Relaxed structures from a DFT study of B on In's site at the coherent twin boundary on (111) in InAs (F-43m)

They can include metastable forms and reference structures, such as a clean host or a free molecule. Learned potentials proposed many of the starting structures, and made any amorphous part.

A guest at one site (As120BIn119), relaxed in r2SCAN:
240
Lattice="12.9594 -7.4821 0 0 14.9643 0 0 0 35.287" pbc="T T T"
As 0 0.001 2.178
As 6.481 -3.741 2.628
As 10.798 -3.745 2.63
As 4.317 0.004 2.63
As 8.64 0 2.626
As 2.162 3.737 2.63
As 6.479 3.741 2.628
As 10.805 3.742 2.63
As 0 7.483 2.628
As 4.32 7.483 2.626
As 8.643 7.486 2.63
As 2.156 11.225 2.63
In 2.097 -1.21 3.382
In 0.001 2.422 3.382
In 10.863 6.272 3.382
In 8.64 -4.987 3.51
In 6.479 -1.247 3.503
In 10.802 -1.247 3.503
In 4.322 2.495 3.51
In 8.64 2.496 3.503
In 2.159 6.235 3.503
In 6.482 6.235 3.503
In 0.001 9.976 3.51
In 4.321 9.978 3.503
As 10.798 -1.254 6.146
As 2.125 -1.226 6.055
As 6.476 -1.241 6.146
As 0.001 2.453 6.055
As 8.648 2.496 6.146
As 2.164 6.229 6.146
As 6.485 6.242 6.146
As 10.837 6.257 6.055
As 4.313 9.978 6.146
As 8.642 -4.988 6.152
As 4.32 2.494 6.152
As 0.001 9.978 6.151
In 10.811 -6.24 7.013
In 4.287 -2.474 6.984
In 8.634 -2.495 7.035
In 2.151 1.242 7.013
In 10.806 1.243 7.035
In 6.483 1.255 7.035
In 0.001 4.95 6.984
In 4.328 4.987 7.035
In 8.675 5.008 6.984
In 2.156 8.725 7.035
In 6.479 8.737 7.035
In 0.001 12.483 7.013
As 10.803 -6.237 9.672
As 4.306 -2.486 9.652
As 8.636 -2.493 9.689
As 2.157 1.245 9.672
As 10.801 1.243 9.689
As 6.483 1.251 9.689
As 0 4.973 9.652
As 4.324 4.989 9.689
As 8.653 4.996 9.652
As 2.159 8.725 9.689
As 6.477 8.733 9.689
As 0 12.474 9.672
In 8.643 -4.99 10.564
In 10.806 -1.256 10.559
In 2.157 -1.245 10.566
In 6.468 -1.248 10.559
In 0 2.491 10.566
In 4.316 2.492 10.564
In 8.644 2.505 10.559
In 2.153 6.226 10.559
In 6.491 6.234 10.559
In 10.802 6.237 10.566
In 0 9.98 10.564
In 4.315 9.987 10.559
As 8.642 -4.989 13.213
As 2.16 -1.247 13.213
As 6.476 -1.249 13.209
As 10.804 -1.249 13.209
As 0.001 2.494 13.213
As 4.318 2.493 13.213
As 8.64 2.499 13.209
As 2.157 6.233 13.209
As 6.484 6.233 13.209
As 10.8 6.236 13.213
As 0 9.979 13.213
As 4.32 9.981 13.209
In 6.481 -3.742 14.099
In 10.8 -3.741 14.101
In 0 0 14.099
In 4.32 0 14.101
In 8.64 0 14.087
In 2.16 3.741 14.101
In 6.478 3.74 14.099
In 10.8 3.742 14.101
In 0 7.484 14.099
In 4.32 7.482 14.087
In 8.64 7.482 14.101
In 2.16 11.224 14.101
As 6.481 -3.742 16.749
As 10.8 -3.741 16.75
As 0 0 16.748
As 4.32 0 16.75
As 8.64 0 16.74
As 2.16 3.741 16.75
As 6.478 3.74 16.749
As 10.799 3.741 16.75
As 0 7.484 16.749
As 4.32 7.482 16.74
As 8.64 7.482 16.75
As 2.16 11.223 16.75
In 10.8 -6.235 17.635
In 4.321 -2.495 17.634
In 8.64 -2.492 17.635
In 2.159 1.247 17.635
In 6.481 1.245 17.635
In 10.797 1.246 17.635
In 0 4.989 17.634
In 4.319 4.99 17.635
In 8.638 4.987 17.634
In 2.162 8.728 17.635
In 6.478 8.727 17.635
In 0 12.47 17.635
As 10.8 -6.236 20.284
As 4.321 -2.495 20.283
As 8.641 -2.492 20.285
As 2.159 1.246 20.284
As 6.481 1.244 20.285
As 10.797 1.247 20.285
As 0 4.989 20.284
As 4.318 4.99 20.285
As 8.639 4.987 20.283
As 2.162 8.729 20.285
As 6.478 8.726 20.286
As 0 12.471 20.284
In 8.639 -4.988 21.166
In 6.479 -1.25 21.175
In 2.161 -1.248 21.17
In 10.802 -1.247 21.175
In 0 2.495 21.17
In 4.32 2.494 21.166
In 8.637 2.495 21.175
In 2.157 6.236 21.175
In 6.48 6.232 21.175
In 10.798 6.234 21.17
In 0 9.975 21.166
In 4.321 9.977 21.175
As 8.642 -4.99 23.815
As 6.478 -1.253 23.824
As 2.161 -1.249 23.818
As 10.805 -1.245 23.824
As -0.001 2.496 23.818
As 4.316 2.492 23.815
As 8.634 2.497 23.824
As 2.154 6.237 23.824
As 6.48 6.229 23.824
As 10.797 6.233 23.818
As -0.001 9.979 23.815
As 4.324 9.979 23.824
In 6.489 -3.748 24.724
In 10.797 -3.742 24.711
In -0.001 -0.001 24.701
In 4.319 0 24.711
In 8.639 -0.001 24.704
In 2.16 3.74 24.711
In 6.468 3.734 24.725
In 10.799 3.739 24.711
In -0.001 7.494 24.725
In 4.319 7.481 24.704
In 8.638 7.483 24.711
In 2.158 11.221 24.712
As 6.508 -3.758 27.387
As 10.801 -3.736 27.37
As 0 0 27.358
As 4.323 -0.004 27.37
As 8.64 0 27.359
As 2.159 3.746 27.37
As 6.452 3.724 27.387
As 10.794 3.739 27.37
As 0 7.514 27.387
As 4.32 7.482 27.359
As 8.636 7.478 27.37
As 2.165 11.222 27.37
In 6.487 -1.255 28.247
In 2.159 -1.247 28.241
In 10.803 -1.237 28.247
In 0 2.493 28.241
In 8.629 2.492 28.247
In 2.157 6.245 28.247
In 6.473 6.227 28.247
In 10.801 6.235 28.241
In 4.331 9.974 28.247
In 8.671 -5.006 28.297
In 4.289 2.476 28.297
In 0 10.012 28.297
As 2.165 -1.25 30.887
As 6.494 -1.257 30.891
As 10.8 -1.23 30.891
As 0 2.5 30.886
As 8.624 2.486 30.891
As 6.465 6.225 30.891
As 10.794 6.232 30.887
As 2.159 6.252 30.891
As 4.336 9.968 30.891
As 8.705 -5.026 30.959
As 4.254 2.456 30.959
As 0 10.052 30.959
In 4.328 -2.499 31.757
In 8.656 -2.508 31.776
In 6.46 1.24 31.776
In 10.804 1.268 31.776
In 0 4.997 31.757
In 4.304 4.975 31.776
In 8.632 4.983 31.757
In 2.157 8.75 31.776
In 6.5 8.722 31.776
In 10.884 -6.284 31.871
In 2.076 1.198 31.871
In 0 12.568 31.871
As 4.334 -2.503 34.399
As 8.706 -2.541 34.419
As 6.405 1.213 34.419
As 10.809 1.329 34.419
As 4.253 4.94 34.419
As 0 5.004 34.399
As 8.625 4.98 34.399
As 6.555 8.696 34.419
As 2.152 8.81 34.419
As 11.169 -6.448 34.553
As 1.792 1.034 34.553
As 0 12.896 34.553
In 10.881 -3.85 35.282
In 6.505 -3.755 35.271
B 0.002 0.001 35.281
In 4.185 -0.016 35.282
In 8.641 0.001 35.269
In 2.079 3.632 35.282
In 6.455 3.727 35.271
In 10.854 3.867 35.282
In 0.001 7.51 35.271
In 4.321 7.482 35.269
In 8.776 7.466 35.282
In 2.106 11.348 35.282
